Relaxed structures: Pnma LaGaO3(110) on P42/mnm TiO2(101)

1 cell of LaGaO3(110) on 2 of TiO2(101), with [001] along [10-1]; the film is strained by −0.9% and −3.6% in the plane and +1.7% along its normal. The learned potential PET-MAD placed the film on the substrate, for up to three pairs of terminations. DFT then relaxed up to 6 Å on each side of the interface, with the rest of the substrate held and the rest of the film rigid, and the same atoms of each slab alone.

The interface (18 Ga, 18 La, 118 O and 32 Ti atoms), relaxed in r2SCAN+rVV10:
186
Lattice="0 5.4581 0 -9.175 0 0 0 0 53.76" pbc="T T F"
O -8.214 1.795 6.795
O -3.626 1.795 6.795
O -7.845 4.523 6.796
O -3.257 4.523 6.796
Ti -8.947 0.342 7.6
Ti -4.359 0.342 7.6
Ti -7.109 3.07 7.6
Ti -2.522 3.07 7.6
O -5.978 1.435 8.24
O -1.391 1.435 8.24
O -5.492 4.165 8.241
O -0.904 4.165 8.241
O -8.252 0.213 9.272
O -3.664 0.213 9.272
O -7.805 2.943 9.273
O -3.218 2.943 9.273
Ti -6.774 1.361 9.953
Ti -2.187 1.361 9.953
Ti -4.694 4.089 9.95
Ti -0.107 4.089 9.95
O -5.501 2.569 10.741
O -0.913 2.569 10.741
O -5.969 5.298 10.742
O -1.381 5.298 10.742
O -7.771 1.347 11.71
O -3.183 1.347 11.71
O -8.284 4.076 11.712
O -3.697 4.076 11.712
Ti -4.588 2.554 12.478
Ti 0 2.554 12.478
Ti -6.881 5.283 12.478
Ti -2.294 5.283 12.478
O -5.485 0.998 13.234
O -0.898 0.998 13.234
O -5.983 3.727 13.234
O -1.396 3.727 13.234
O -8.277 2.507 14.208
O -3.689 2.507 14.208
O -7.779 5.237 14.208
O -3.192 5.237 14.208
Ti -4.588 0.952 14.964
Ti 0 0.952 14.964
Ti -6.881 3.681 14.964
Ti -2.294 3.681 14.964
O -5.983 2.125 15.72
O -1.396 2.125 15.72
O -5.485 4.854 15.72
O -0.898 4.854 15.72
O -8.277 0.905 16.693
O -3.689 0.905 16.693
O -7.779 3.634 16.693
O -3.192 3.634 16.693
Ti -6.881 2.078 17.45
Ti -2.294 2.078 17.45
Ti -4.588 4.807 17.45
Ti 0 4.807 17.45
O -5.983 0.522 18.206
O -1.396 0.522 18.206
O -5.485 3.251 18.206
O -0.898 3.251 18.206
O -7.779 2.032 19.179
O -3.192 2.032 19.179
O -8.277 4.761 19.179
O -3.689 4.761 19.179
Ti -6.881 0.476 19.935
Ti -2.294 0.476 19.935
Ti -4.588 3.205 19.935
Ti 0 3.205 19.935
O -5.468 1.629 20.626
O -0.865 1.628 20.688
O -6.022 4.355 20.66
O -1.385 4.355 20.688
O -3.087 0.49 21.642
O -3.688 3.186 21.629
O -8.31 3.158 21.707
O -7.74 0.439 21.764
Ti -4.569 1.502 22.269
Ti -0.024 1.605 22.371
Ti -2.227 4.175 22.399
Ti -6.801 4.35 22.557
O -5.232 5.363 22.954
O -6.037 2.632 23.064
O -0.91 0.02 23.197
O -1.401 2.793 23.203
O -3.768 1.889 24.052
O -3.132 4.423 24.215
O -8.535 1.546 24.303
O -7.494 4.149 24.364
Ti -6.949 2.309 24.696
Ti -4.164 0.371 24.887
Ti -0.576 0.203 25.033
O -5.995 0.74 24.972
Ti -2.537 2.956 25.301
O -1.98 1.158 25.606
O -1.054 4.007 25.967
O -6.626 2.529 26.593
O -3.764 3.153 26.597
O -8.745 0.485 26.735
O -4.351 0.377 26.759
La -6.631 4.85 26.761
Ga -4.972 2.013 27.667
Ga -0.532 4.67 27.777
O -1.406 3.273 28.625
O -6.168 0.789 28.75
O -5.539 3.511 28.849
O -8.121 4.287 28.755
La -3.481 4.697 28.8
La -8.28 1.923 28.861
O -3.682 1.625 29.043
O -1.167 0.468 29.064
Ga -2.061 1.99 29.942
Ga -6.617 4.715 29.958
O -2.922 3.484 30.865
O -7.664 0.533 30.968
La -5.071 2 31.006
O -0.493 2.3 31.047
O -5.121 5.059 31.123
O -7.164 3.274 31.168
La -0.583 4.698 31.198
O -2.649 0.735 31.403
Ga -8.169 1.956 32.221
Ga -3.58 4.695 32.246
O -4.481 3.157 33.055
O -0.005 0.651 33.26
La -6.589 4.661 33.285
O -6.677 1.607 33.425
O -2.05 4.335 33.353
La -2.095 1.937 33.466
O -8.699 3.389 33.471
O -4.236 0.429 33.678
Ga -5.109 1.963 34.512
Ga -0.522 4.692 34.513
O -5.981 3.494 35.349
O -1.517 0.533 35.557
La -8.124 1.989 35.562
O -3.539 2.318 35.596
La -3.631 4.724 35.743
O -8.167 5.046 35.669
O -1.037 3.274 35.765
O -5.735 0.768 35.972
Ga -2.049 1.963 36.793
Ga -6.637 4.691 36.793
O -7.536 3.157 37.615
O -3.06 0.651 37.821
La -0.469 4.661 37.845
O -5.105 4.335 37.914
O -0.557 1.607 37.985
La -5.151 1.937 38.026
O -2.579 3.389 38.032
O -7.291 0.429 38.238
Ga -8.165 1.963 39.072
Ga -3.577 4.692 39.073
O -9.036 3.494 39.909
O -4.572 0.533 40.117
La -2.004 1.989 40.122
O -6.594 2.318 40.157
O -2.047 5.046 40.229
O -4.092 3.274 40.325
La -6.686 4.724 40.304
O -8.79 0.768 40.532
Ga -5.104 1.963 41.353
Ga -0.517 4.691 41.353
O -1.429 3.166 42.198
O -6.16 0.663 42.316
La -3.533 4.668 42.344
O -8.171 4.338 42.465
O -3.63 1.592 42.611
La -8.207 1.938 42.584
O -5.61 3.418 42.57
O -1.214 0.444 42.749
Ga -6.637 4.747 43.588
Ga -2.05 1.917 43.687
O -2.924 3.464 44.46
O -0.427 2.255 44.65
O -7.714 0.476 44.706
O -5.122 5.223 44.703
La -5.016 2.111 44.827
O -7.047 3.265 44.765
La -0.554 4.684 44.784
O -2.566 0.669 45.294
Ga -3.609 4.703 45.701
Ga -8.166 2.208 45.904
O -4.534 3.691 46.844
O -8.746 3.827 46.767
La -6.668 4.753 46.886
O -6.815 1.573 46.982

The strained slab of Pnma LaGaO3(110) alone (18 Ga, 18 La and 54 O atoms), relaxed in r2SCAN+rVV10:
90
Lattice="0 5.4581 0 -9.175 0 0 0 0 33.6" pbc="T T F"
O -6.484 2.353 6.631
O -8.716 0.22 6.742
La -6.595 4.636 6.667
O -4.536 0.125 6.818
Ga -5.113 1.73 7.701
Ga -0.481 4.682 7.884
O -1.524 3.26 8.293
O -6.221 0.652 8.824
La -8.24 1.824 8.752
La -3.536 4.696 8.798
O -3.665 1.662 8.943
O -5.547 3.436 8.877
O -8.15 4.16 8.889
O -1.167 0.465 9.12
Ga -2.045 2.007 9.901
Ga -6.626 4.636 9.996
O -2.877 3.483 10.835
O -7.657 0.504 11.011
La -5.054 1.983 11.017
O -0.46 2.337 10.967
O -5.092 5.046 11.122
La -0.558 4.71 11.24
O -7.101 3.259 11.26
O -2.658 0.759 11.393
Ga -8.16 1.954 12.209
Ga -3.572 4.697 12.245
O -4.478 3.161 13.06
O -0.002 0.654 13.266
La -6.586 4.665 13.29
O -6.674 1.61 13.43
O -2.047 4.339 13.358
La -2.092 1.941 13.471
O -8.696 3.393 13.477
O -4.233 0.433 13.683
Ga -5.106 1.966 14.517
Ga -0.519 4.696 14.518
O -5.978 3.498 15.354
O -1.514 0.537 15.562
La -8.121 1.993 15.567
O -3.536 2.322 15.602
La -3.628 4.728 15.749
O -8.164 5.05 15.674
O -1.034 3.278 15.77
O -5.732 0.772 15.977
Ga -2.046 1.967 16.798
Ga -6.634 4.695 16.798
O -7.533 3.161 17.62
O -3.057 0.654 17.826
O -5.102 4.339 17.919
La -0.467 4.665 17.85
O -0.554 1.61 17.991
La -5.148 1.941 18.032
O -2.576 3.393 18.037
O -7.288 0.433 18.243
Ga -8.162 1.966 19.078
Ga -3.574 4.696 19.078
O -9.033 3.498 19.914
O -4.569 0.537 20.122
La -2.002 1.993 20.128
O -6.591 2.322 20.162
O -2.044 5.05 20.235
O -4.089 3.278 20.33
La -6.683 4.728 20.309
O -8.787 0.772 20.538
Ga -5.101 1.967 21.358
Ga -0.514 4.695 21.359
O -1.426 3.17 22.204
O -6.157 0.667 22.322
La -3.53 4.671 22.349
O -8.168 4.341 22.47
O -3.627 1.596 22.616
La -8.205 1.942 22.589
O -5.607 3.422 22.576
O -1.211 0.448 22.754
Ga -6.634 4.75 23.593
Ga -2.047 1.921 23.692
O -2.921 3.468 24.465
O -7.711 0.48 24.712
O -0.424 2.259 24.655
O -5.119 5.227 24.708
La -5.013 2.115 24.832
O -7.044 3.268 24.77
La -0.551 4.688 24.79
O -2.563 0.673 25.299
Ga -3.606 4.707 25.706
Ga -8.163 2.212 25.909
O -4.531 3.695 26.849
O -8.744 3.831 26.773
La -6.665 4.756 26.891
O -6.812 1.577 26.987

The interface (18 Ga, 18 La, 118 O and 32 Ti atoms), relaxed in r2SCAN+rVV10:
186
Lattice="0 5.4581 0 -9.175 0 0 0 0 53.76" pbc="T T F"
O -8.214 1.795 6.631
O -3.626 1.795 6.631
O -7.845 4.523 6.632
O -3.257 4.523 6.632
Ti -8.947 0.342 7.436
Ti -4.359 0.342 7.436
Ti -7.109 3.07 7.436
Ti -2.522 3.07 7.436
O -5.978 1.435 8.076
O -1.391 1.435 8.076
O -5.492 4.165 8.077
O -0.904 4.165 8.077
O -8.252 0.213 9.109
O -3.664 0.213 9.109
O -7.805 2.943 9.109
O -3.218 2.943 9.109
Ti -6.774 1.361 9.789
Ti -2.187 1.361 9.789
Ti -4.694 4.089 9.787
Ti -0.107 4.089 9.787
O -5.501 2.569 10.578
O -0.913 2.569 10.578
O -5.969 5.298 10.578
O -1.381 5.298 10.578
O -7.771 1.347 11.546
O -3.183 1.347 11.546
O -8.284 4.076 11.548
O -3.697 4.076 11.548
Ti -4.588 2.554 12.314
Ti 0 2.554 12.314
Ti -6.881 5.283 12.314
Ti -2.294 5.283 12.314
O -5.485 0.998 13.071
O -0.898 0.998 13.071
O -5.983 3.727 13.071
O -1.396 3.727 13.071
O -8.277 2.507 14.044
O -3.689 2.507 14.044
O -7.779 5.237 14.044
O -3.192 5.237 14.044
Ti -4.588 0.952 14.8
Ti 0 0.952 14.8
Ti -6.881 3.681 14.8
Ti -2.294 3.681 14.8
O -5.983 2.125 15.556
O -1.396 2.125 15.556
O -5.485 4.854 15.556
O -0.898 4.854 15.556
O -8.277 0.905 16.529
O -3.689 0.905 16.529
O -7.779 3.634 16.529
O -3.192 3.634 16.529
Ti -6.881 2.078 17.286
Ti -2.294 2.078 17.286
Ti -4.588 4.807 17.286
Ti 0 4.807 17.286
O -5.983 0.522 18.042
O -1.396 0.522 18.042
O -5.485 3.251 18.042
O -0.898 3.251 18.042
O -7.779 2.032 19.015
O -3.192 2.032 19.015
O -8.277 4.761 19.015
O -3.689 4.761 19.015
Ti -6.881 0.476 19.771
Ti -2.294 0.476 19.771
Ti -4.588 3.205 19.771
Ti 0 3.205 19.771
O -5.458 1.64 20.468
O -0.896 1.628 20.522
O -1.414 4.357 20.494
O -6.003 4.375 20.567
O -3.189 0.419 21.514
O -7.776 0.459 21.48
O -8.348 3.208 21.512
O -3.697 3.177 21.511
Ti -4.53 1.569 22.229
Ti -2.186 4.178 22.229
Ti -6.921 4.392 22.222
Ti -0.068 1.601 22.282
O -6.111 2.719 22.779
O -0.875 5.449 22.94
O -5.556 0.11 23.032
O -1.374 2.72 23.013
O -8.315 1.385 24.045
O -3.863 1.689 24.004
O -2.961 4.312 24.044
O -7.862 4.114 24.197
Ti -6.906 2.584 24.448
Ti -4.362 5.3 24.597
Ti -0.366 0.003 24.826
O -5.438 3.9 24.904
Ti -2.539 2.697 25.165
O -1.689 1.087 25.377
O -1.041 3.852 25.808
O -6.607 2.095 26.278
O -4.467 0.275 26.422
O -8.692 0.293 26.555
O -3.586 2.95 26.59
La -6.641 4.661 26.687
Ga -4.96 1.832 27.429
Ga -0.61 4.485 27.547
O -6.161 0.57 28.564
La -8.293 1.714 28.62
O -1.488 3.204 28.606
O -5.658 3.284 28.626
O -8.206 4.084 28.59
La -3.573 4.516 28.697
O -1.186 0.36 28.754
O -3.761 1.413 28.875
Ga -2.123 1.768 29.723
Ga -6.674 4.519 29.804
O -7.686 0.44 30.65
O -3.064 3.108 30.813
La -5.173 1.779 30.896
O -0.574 2.069 30.9
La -0.59 4.466 30.858
O -5.145 4.837 30.882
O -2.623 0.353 31.057
O -7.278 3.169 31.089
Ga -8.22 1.714 32.041
Ga -3.646 4.479 32.051
O -9.128 0.202 32.859
La -2.062 1.706 33.088
O -4.652 3.154 33.064
O -6.697 1.38 33.157
O -2.149 4.109 33.229
O -4.171 0.434 33.275
La -6.743 4.44 33.27
O -8.883 2.932 33.482
Ga -5.169 1.737 34.317
Ga -0.581 4.465 34.316
O -1.453 0.539 35.153
O -6.164 3.036 35.361
La -3.596 4.492 35.366
O -8.186 4.821 35.4
La -8.278 1.769 35.547
O -3.639 2.091 35.473
O -5.684 0.319 35.569
O -1.207 3.271 35.776
Ga -2.109 1.736 36.597
Ga -6.696 4.466 36.597
O -3.008 0.202 37.419
La -5.117 1.706 37.649
O -7.707 3.154 37.625
O -0.577 1.38 37.718
O -7.226 0.434 37.836
O -5.205 4.109 37.789
La -0.623 4.44 37.83
O -2.763 2.932 38.042
Ga -8.224 1.737 38.877
Ga -3.637 4.465 38.876
O -4.508 0.539 39.713
O -0.044 3.036 39.921
La -6.652 4.492 39.926
O -6.694 2.091 40.033
O -2.067 4.821 39.961
O -8.739 0.319 40.129
La -2.159 1.769 40.108
O -4.263 3.271 40.336
Ga -5.164 1.736 41.157
Ga -0.577 4.466 41.157
O -5.983 0.154 41.935
O -1.569 3.104 42.147
La -8.234 1.738 42.165
O -3.628 1.416 42.335
O -8.237 4.119 42.296
La -3.628 4.475 42.334
O -1.172 0.383 42.424
O -5.835 2.917 42.606
Ga -6.692 4.471 43.378
Ga -2.071 1.756 43.547
O -7.5 0.592 44.078
O -0.461 2.128 44.512
O -3.065 3.147 44.462
La -0.495 4.522 44.508
La -5.17 1.813 44.618
O -5.193 4.846 44.563
O -2.655 0.374 44.784
O -7.365 3.344 44.942
Ga -8.148 1.564 45.583
Ga -3.606 4.522 45.602
O -8.832 0.002 46.423
O -6.495 1.47 46.574
La -6.605 4.576 46.821
O -4.389 4.202 47.138

The strained slab of Pnma LaGaO3(110) alone (18 Ga, 18 La and 54 O atoms), relaxed in r2SCAN+rVV10:
90
Lattice="0 5.4581 0 -9.175 0 0 0 0 34.56" pbc="T T F"
O -8.945 4.851 6.82
La -6.744 4.379 6.984
O -6.903 2.028 7.285
O -4.566 3.456 7.458
Ga -5.263 1.909 8.299
Ga -0.605 4.404 8.302
O -6.045 0.126 8.901
O -1.575 3.063 9.036
La -8.249 1.65 9.225
O -1.193 0.304 9.434
O -3.781 1.349 9.379
O -8.243 4.058 9.376
La -3.735 4.422 9.376
O -5.915 2.879 9.795
Ga -2.161 1.725 10.335
Ga -6.72 4.458 10.497
O -7.568 0.568 11.251
O -3.05 3.112 11.434
O -0.6 2.065 11.537
La -0.596 4.457 11.554
O -5.164 4.821 11.566
O -2.662 0.387 11.74
La -5.18 1.744 11.718
O -7.404 3.323 11.96
Ga -8.241 1.742 12.711
Ga -3.649 4.477 12.717
O -9.137 0.205 13.547
O -6.706 1.383 13.846
La -2.071 1.709 13.777
O -4.661 3.156 13.753
O -2.158 4.112 13.917
O -4.18 0.437 13.964
La -6.752 4.443 13.959
O -8.892 2.935 14.17
Ga -5.178 1.74 15.005
Ga -0.591 4.468 15.005
O -1.462 0.542 15.841
O -6.173 3.039 16.049
La -3.606 4.495 16.055
O -8.195 4.824 16.089
La -8.287 1.772 16.236
O -3.648 2.094 16.162
O -5.693 0.321 16.257
O -1.216 3.274 16.465
Ga -2.118 1.738 17.286
Ga -6.705 4.469 17.285
O -3.017 0.205 18.108
La -5.126 1.709 18.338
O -7.716 3.156 18.313
O -0.586 1.383 18.407
O -7.235 0.437 18.525
O -5.214 4.112 18.478
La -0.632 4.443 18.519
O -2.772 2.935 18.731
Ga -8.233 1.74 19.566
Ga -3.646 4.468 19.565
O -4.517 0.542 20.402
O -0.053 3.039 20.61
La -6.661 4.495 20.615
O -2.076 4.824 20.65
O -6.703 2.094 20.722
O -8.748 0.321 20.818
La -2.167 1.772 20.797
O -4.272 3.274 21.025
Ga -5.173 1.738 21.846
Ga -0.586 4.469 21.846
O -5.992 0.157 22.624
O -1.578 3.107 22.835
La -8.243 1.741 22.853
O -3.637 1.419 23.024
O -8.246 4.122 22.985
La -3.637 4.478 23.023
O -1.181 0.386 23.113
O -5.845 2.92 23.295
Ga -6.701 4.474 24.067
Ga -2.08 1.759 24.236
O -7.509 0.595 24.767
O -0.469 2.131 25.2
O -3.074 3.15 25.151
La -0.504 4.525 25.197
La -5.179 1.816 25.307
O -5.202 4.849 25.252
O -2.664 0.377 25.473
O -7.374 3.347 25.631
Ga -8.157 1.566 26.271
Ga -3.615 4.525 26.29
O -8.841 0.005 27.112
O -6.504 1.473 27.262
La -6.614 4.579 27.509
O -4.398 4.205 27.827

The interface (18 Ga, 18 La, 118 O and 32 Ti atoms), relaxed in r2SCAN+rVV10:
186
Lattice="0 5.4581 0 -9.175 0 0 0 0 53.76" pbc="T T F"
O -8.214 1.795 6.779
O -3.626 1.795 6.779
O -7.845 4.523 6.78
O -3.257 4.523 6.78
Ti -8.947 0.342 7.584
Ti -4.359 0.342 7.584
Ti -7.109 3.07 7.584
Ti -2.522 3.07 7.584
O -5.978 1.435 8.224
O -1.391 1.435 8.224
O -5.492 4.165 8.225
O -0.904 4.165 8.225
O -8.252 0.213 9.256
O -3.664 0.213 9.256
O -7.805 2.943 9.257
O -3.218 2.943 9.257
Ti -6.774 1.361 9.937
Ti -2.187 1.361 9.937
Ti -4.694 4.089 9.934
Ti -0.107 4.089 9.934
O -5.501 2.569 10.726
O -0.913 2.569 10.726
O -5.969 5.298 10.726
O -1.381 5.298 10.726
O -7.771 1.347 11.694
O -3.183 1.347 11.694
O -8.284 4.076 11.696
O -3.697 4.076 11.696
Ti -4.588 2.554 12.462
Ti 0 2.554 12.462
Ti -6.881 5.283 12.462
Ti -2.294 5.283 12.462
O -5.485 0.998 13.219
O -0.898 0.998 13.219
O -5.983 3.727 13.219
O -1.396 3.727 13.219
O -8.277 2.507 14.192
O -3.689 2.507 14.192
O -7.779 5.237 14.192
O -3.192 5.237 14.192
Ti -4.588 0.952 14.948
Ti 0 0.952 14.948
Ti -6.881 3.681 14.948
Ti -2.294 3.681 14.948
O -5.983 2.125 15.704
O -1.396 2.125 15.704
O -5.485 4.854 15.704
O -0.898 4.854 15.704
O -8.277 0.905 16.677
O -3.689 0.905 16.677
O -7.779 3.634 16.677
O -3.192 3.634 16.677
Ti -6.881 2.078 17.434
Ti -2.294 2.078 17.434
Ti -4.588 4.807 17.434
Ti 0 4.807 17.434
O -5.983 0.522 18.19
O -1.396 0.522 18.19
O -5.485 3.251 18.19
O -0.898 3.251 18.19
O -7.779 2.032 19.163
O -3.192 2.032 19.163
O -8.277 4.761 19.163
O -3.689 4.761 19.163
Ti -6.881 0.476 19.919
Ti -2.294 0.476 19.919
Ti -4.588 3.205 19.919
Ti 0 3.205 19.919
O -5.466 1.629 20.614
O -6.021 4.355 20.642
O -0.867 1.629 20.669
O -1.386 4.356 20.674
O -3.09 0.49 21.627
O -3.689 3.19 21.615
O -7.739 0.439 21.743
O -8.309 3.158 21.686
Ti -4.569 1.502 22.263
Ti -0.022 1.615 22.35
Ti -2.229 4.176 22.382
Ti -6.791 4.36 22.538
O -5.238 5.365 22.935
O -6.036 2.636 23.049
O -0.91 0.025 23.175
O -1.394 2.801 23.186
O -3.759 1.904 24.04
O -3.127 4.439 24.212
O -8.525 1.543 24.273
O -7.491 4.156 24.35
Ti -6.948 2.319 24.678
Ti -4.128 0.395 24.916
Ti -0.576 0.204 25.004
O -5.956 0.767 24.983
Ti -2.555 2.968 25.298
O -1.98 1.164 25.589
O -1.057 4.008 25.975
O -6.649 2.547 26.582
O -3.783 3.153 26.587
O -8.736 0.502 26.682
La -6.633 4.864 26.742
O -4.317 0.382 26.781
Ga -4.986 2.038 27.673
Ga -0.589 4.737 27.74
O -6.174 0.799 28.676
O -1.505 3.449 28.733
La -8.267 1.97 28.767
O -8.184 4.342 28.754
O -1.163 0.618 28.945
O -5.627 3.521 28.878
La -3.571 4.772 28.907
O -3.746 1.696 29.077
Ga -2.097 2.032 29.91
Ga -6.653 4.785 29.963
O -7.647 0.729 30.813
O -3.023 3.374 31.018
La -0.555 4.742 31.044
La -5.154 2.067 31.101
O -0.542 2.35 31.064
O -5.12 5.126 31.058
O -2.589 0.625 31.243
O -7.26 3.468 31.292
Ga -8.194 1.997 32.215
Ga -3.619 4.761 32.233
O -9.102 0.486 33.04
O -4.627 3.437 33.245
O -6.672 1.664 33.338
La -2.036 1.99 33.27
O -2.124 4.393 33.41
O -4.146 0.718 33.456
La -6.717 4.724 33.451
O -8.858 3.216 33.663
Ga -5.144 2.021 34.498
Ga -0.556 4.75 34.497
O -1.428 0.823 35.333
O -6.138 3.32 35.542
La -3.571 4.776 35.547
O -8.161 5.105 35.581
O -5.659 0.602 35.75
La -8.253 2.053 35.728
O -3.614 2.375 35.654
O -1.182 3.555 35.957
Ga -2.083 2.019 36.778
Ga -6.671 4.75 36.778
O -2.983 0.486 37.6
La -5.091 1.99 37.83
O -7.682 3.437 37.806
O -0.552 1.664 37.899
O -7.201 0.718 38.017
O -5.179 4.393 37.97
La -0.597 4.724 38.011
O -2.738 3.216 38.223
Ga -8.199 2.021 39.058
Ga -3.611 4.75 39.057
O -4.483 0.823 39.894
O -0.019 3.32 40.102
La -6.626 4.776 40.107
O -2.041 5.105 40.142
O -6.669 2.375 40.214
O -8.714 0.602 40.31
La -2.133 2.053 40.289
O -4.237 3.555 40.517
Ga -5.139 2.019 41.339
Ga -0.551 4.75 41.338
O -6.085 0.541 42.142
O -1.543 3.389 42.329
O -3.614 1.66 42.529
La -8.179 1.993 42.453
O -8.217 4.383 42.48
La -3.622 4.738 42.47
O -1.167 0.667 42.59
O -5.709 3.283 42.736
Ga -6.656 4.797 43.548
Ga -2.086 2.006 43.7
O -3.018 3.45 44.549
O -7.649 0.638 44.582
O -0.439 2.32 44.605
La -0.524 4.779 44.641
O -5.101 5.296 44.636
La -5.134 2.189 44.892
O -7.106 3.45 44.876
O -2.543 0.66 45.183
Ga -3.639 4.766 45.721
Ga -8.278 2.357 45.911
O -8.886 3.994 46.731
O -4.636 3.854 46.892
La -6.781 4.871 46.892
O -6.966 1.687 46.998

The strained slab of Pnma LaGaO3(110) alone (18 Ga, 18 La and 54 O atoms), relaxed in r2SCAN+rVV10:
90
Lattice="0 5.4581 0 -9.175 0 0 0 0 33.6" pbc="T T F"
O -6.417 2.376 6.605
La -6.562 4.657 6.626
O -8.704 0.166 6.671
O -4.476 0.096 6.837
Ga -5.088 1.717 7.692
Ga -0.523 4.738 7.856
O -1.617 3.389 8.401
O -6.242 0.582 8.692
La -8.202 1.867 8.693
O -8.241 4.203 8.942
La -3.634 4.731 8.917
O -1.142 0.601 9.022
O -3.726 1.712 8.974
O -5.675 3.386 8.997
Ga -2.083 2.04 9.879
Ga -6.679 4.704 10.019
O -7.632 0.75 10.834
O -0.547 2.384 11.042
O -2.994 3.391 10.979
La -5.153 2.057 11.135
La -0.545 4.753 11.105
O -5.121 5.125 11.089
O -2.619 0.664 11.247
O -7.246 3.493 11.421
Ga -8.191 2.005 12.221
Ga -3.619 4.771 12.242
O -9.1 0.493 13.06
La -2.034 1.997 13.29
O -4.624 3.444 13.265
O -6.669 1.671 13.358
O -2.121 4.4 13.43
O -4.143 0.725 13.476
La -6.715 4.731 13.471
O -8.855 3.223 13.683
Ga -5.141 2.027 14.518
Ga -0.553 4.756 14.517
O -1.425 0.83 15.354
O -6.136 3.327 15.562
La -3.568 4.783 15.567
O -8.158 5.112 15.601
La -8.25 2.06 15.748
O -3.611 2.382 15.674
O -5.656 0.609 15.77
O -1.179 3.562 15.977
Ga -2.081 2.026 16.798
Ga -6.668 4.757 16.798
O -2.98 0.493 17.62
O -7.679 3.444 17.826
O -0.549 1.671 17.919
La -5.089 1.997 17.85
O -7.198 0.725 18.037
O -5.177 4.4 17.99
La -0.595 4.731 18.031
O -2.735 3.223 18.243
Ga -8.196 2.027 19.078
Ga -3.609 4.756 19.078
O -4.48 0.83 19.914
O -0.016 3.327 20.122
La -6.624 4.783 20.127
O -6.666 2.382 20.234
O -2.038 5.112 20.162
O -8.711 0.609 20.33
La -2.131 2.06 20.309
O -4.235 3.562 20.537
Ga -5.136 2.026 21.359
Ga -0.548 4.757 21.358
O -6.082 0.548 22.163
O -1.54 3.396 22.349
O -3.611 1.667 22.549
La -8.177 2 22.473
O -8.215 4.39 22.5
La -3.62 4.745 22.49
O -1.164 0.674 22.61
O -5.706 3.29 22.756
Ga -6.654 4.804 23.568
Ga -2.084 2.013 23.721
O -7.646 0.645 24.602
O -0.436 2.327 24.625
O -3.015 3.457 24.569
La -0.521 4.786 24.661
O -5.099 5.303 24.656
La -5.132 2.196 24.913
O -7.103 3.457 24.896
O -2.54 0.667 25.203
Ga -3.636 4.773 25.741
Ga -8.276 2.364 25.931
O -8.883 4.001 26.751
O -4.634 3.861 26.912
La -6.779 4.878 26.912
O -6.963 1.694 27.018
